Relaxed surfaces of NbMnMg4N6 (C2)

Miller indices refer to the conventional cell with roughly a = 5.3 Å, b = 9.1 Å, c = 5.3 Å, beta = 109.3°. A slab's termination, or an adsorbate's site, needn't be the most stable one. Unless it was free, the lattice is the bulk crystal's, which may come from another functional.

A (10-1) slab (20 Mg, 5 Mn, 30 N and 5 Nb atoms, net moment 10 μB), relaxed in r2SCAN:
60
Lattice="6.0986 0 0 0 9.0977 0 0 0 23.619" pbc="T T F"
N 5.022 2.679 7.243
N 1.178 0.185 7.351
Mg 2.977 1.484 7.432
Mg 0.083 4.511 7.394
N 4.658 6.108 7.351
N 1.762 3.144 7.521
Mg 3.054 4.763 7.452
N 1.514 6.205 7.462
Nb 0.007 7.42 7.64
Mg 3.094 7.559 7.568
N 4.564 9.093 7.569
Mn 5.823 1.263 7.698
Nb 1.594 3.119 9.449
N 6.04 1.496 9.484
N 0.078 4.514 9.639
N 2.97 4.621 9.636
N 0.046 7.459 9.577
Mg 1.481 0.025 9.681
Mg 4.45 0.029 9.713
N 2.959 1.579 9.732
Mg 4.578 3.023 9.723
Mg 4.568 5.987 9.697
Mn 1.547 6.06 9.743
N 2.953 7.489 9.717
N 1.496 6.089 11.659
Mg 6.048 1.473 11.809
Mn 2.998 1.634 11.809
N 1.549 2.906 11.753
Mg 2.998 4.53 11.809
Mg 6.048 4.499 11.809
Mg 6.048 7.569 11.809
Nb 2.998 7.683 11.809
N 1.542 9.085 11.827
N 4.455 9.085 11.792
N 4.448 2.906 11.866
N 4.5 6.089 11.96
Mg 1.546 0.029 13.906
Mg 4.516 0.025 13.938
N 3.037 1.579 13.887
Mg 1.419 3.023 13.896
Mg 1.429 5.987 13.922
Mn 4.45 6.06 13.876
N 3.043 7.489 13.902
N 5.919 4.514 13.98
N 3.026 4.621 13.983
N 5.95 7.459 14.042
N 6.055 1.496 14.135
Nb 4.403 3.119 14.17
Mn 0.173 1.263 15.92
Nb 5.989 7.42 15.979
N 1.432 9.093 16.05
N 4.235 3.144 16.098
Mg 2.902 7.559 16.051
Mg 3.02 1.484 16.187
Mg 5.914 4.511 16.225
Mg 2.942 4.763 16.167
N 4.483 6.205 16.157
N 4.818 0.185 16.268
N 1.338 6.108 16.268
N 0.975 2.679 16.376

A (131) slab (20 Mg, 5 Mn, 30 N and 5 Nb atoms, net moment 10.1 μB), relaxed in r2SCAN with the first 12 atoms held:
60
Lattice="6.8169 0 0 -2.7816 8.1391 0 0 0 23.581" pbc="T T F"
N 0.975 0.458 11.69
Mg 0.211 2.44 11.748
N 3.652 5.724 11.717
Nb 2.966 1.09 11.769
N 4.92 1.865 11.766
N 2.405 3.11 11.803
Mn 4.308 3.802 11.765
N -0.53 4.43 11.829
Mg 1.577 5.16 11.77
Mg -1.149 6.52 11.781
Mg 2.955 7.885 11.805
N 0.893 7.259 11.891
N 5.116 1.806 7.381
N 2.164 3.281 7.399
Mg -1.056 6.482 7.424
N 1.026 6.903 7.407
N 1.012 0.461 7.518
Mg 3.057 1.084 7.477
Mg 4.279 3.773 7.456
N -0.259 4.44 7.471
Mg 2.965 7.821 7.452
Nb 0.217 2.391 7.605
N 3.522 5.736 7.564
Mn 1.545 5.16 7.771
N 0.292 2.326 9.542
Mn 0.981 0.389 9.606
N 2.911 1.012 9.648
Mg 5.007 1.741 9.629
Mg 2.335 3.107 9.637
N 1.593 5.16 9.558
Nb 3.754 5.885 9.642
N -1.198 6.591 9.588
Mg 0.907 7.191 9.628
N 3.067 7.824 9.648
N 4.331 3.856 9.735
Mg -0.454 4.455 9.684
Mg 0.938 0.391 13.895
N 2.98 0.979 13.866
Mg 4.964 1.805 13.92
Mg 2.316 3.162 13.922
N 4.35 3.858 13.857
Nb -0.503 4.611 13.917
N 1.453 5.249 13.919
Mg 3.541 5.808 13.91
Mn 0.85 7.221 13.909
N 0.235 2.466 14.004
N -1.057 6.526 13.979
N 2.831 7.837 13.993
Mn 0.289 2.443 15.763
N -0.432 4.288 15.993
Nb 2.864 7.824 15.952
N 0.754 0.591 16.106
Mg 2.888 1.127 16.057
N 5.176 1.785 16.147
N 2.055 3.061 16.087
Mg 4.294 3.807 16.11
Mg 1.557 5.137 16.111
Mg -1.175 6.597 16.135
N 0.886 7.279 16.052
N 3.597 5.98 16.21
